Relaxed surfaces of ZnNi2La2 (Immm)

Miller indices refer to the conventional cell with roughly a = 4.3 Å, b = 5.8 Å, c = 8.4 Å. A slab's termination, or an adsorbate's site, needn't be the most stable one. Unless it was free, the lattice is the bulk crystal's, which may come from another functional.

A (011) slab (4 La, 4 Ni and 2 Zn atoms), relaxed in RPBE:
10
Lattice="4.4452 0 0 2.2226 5.14 0 0 0 23.1779" pbc="T T F"
La 2.223 4.958 7.765
Ni 4.445 2.925 8.443
Zn 2.223 1.992 9.14
Ni 4.445 1.082 10.256
La 4.445 4.247 10.687
La 2.223 1.925 12.491
Ni 2.223 5.09 12.922
Zn 4.445 4.181 14.038
Ni 2.223 3.248 14.735
La 4.445 1.215 15.413

A (011) slab with N added as an adsorbate (8 La, 1 N, 8 Ni and 4 Zn atoms), relaxed in RPBE with the first 10 atoms held:
21
Lattice="2.2226 5.14 0 -6.6679 5.14 0 0 0 23.1779" pbc="T T F"
La -2.223 4.958 6.515
La -4.445 10.098 6.515
Ni 0 2.925 7.193
Ni -2.223 8.065 7.193
Zn -2.223 1.992 7.89
Zn -4.445 7.132 7.89
Ni 0 1.082 9.006
Ni -2.223 6.222 9.006
La -4.445 4.247 9.437
La 0 4.247 9.437
La -2.223 1.971 11.365
La -4.46 7.026 11.384
Ni -2.225 5.037 11.525
Ni 2.203 5.099 11.489
Zn -4.408 4.135 12.726
Zn -0.043 4.208 12.749
Ni -4.448 8.785 13.491
Ni -2.219 3.362 13.568
N -4.44 6.981 14.104
La 0.098 1.238 14.409
La -2.351 6.286 14.378

A (011) slab (8 La, 8 Ni and 4 Zn atoms), relaxed in RPBE with the first 10 atoms held:
20
Lattice="2.2226 5.14 0 -6.6679 5.14 0 0 0 23.1779" pbc="T T F"
La -2.223 4.958 6.515
La -4.445 10.098 6.515
Ni 0 2.925 7.193
Ni -2.223 8.065 7.193
Zn -2.223 1.992 7.89
Zn -4.445 7.132 7.89
Ni 0 1.082 9.006
Ni -2.223 6.222 9.006
La -4.445 4.247 9.437
La 0 4.247 9.437
La -2.239 1.909 11.247
La -4.459 7.047 11.248
Ni -2.231 5.07 11.68
Ni -4.455 10.21 11.677
Zn -4.453 4.161 12.791
Zn -0.008 4.161 12.791
Ni -2.228 3.231 13.496
Ni -4.452 8.372 13.494
La -0.015 1.198 14.171
La -2.236 6.339 14.169
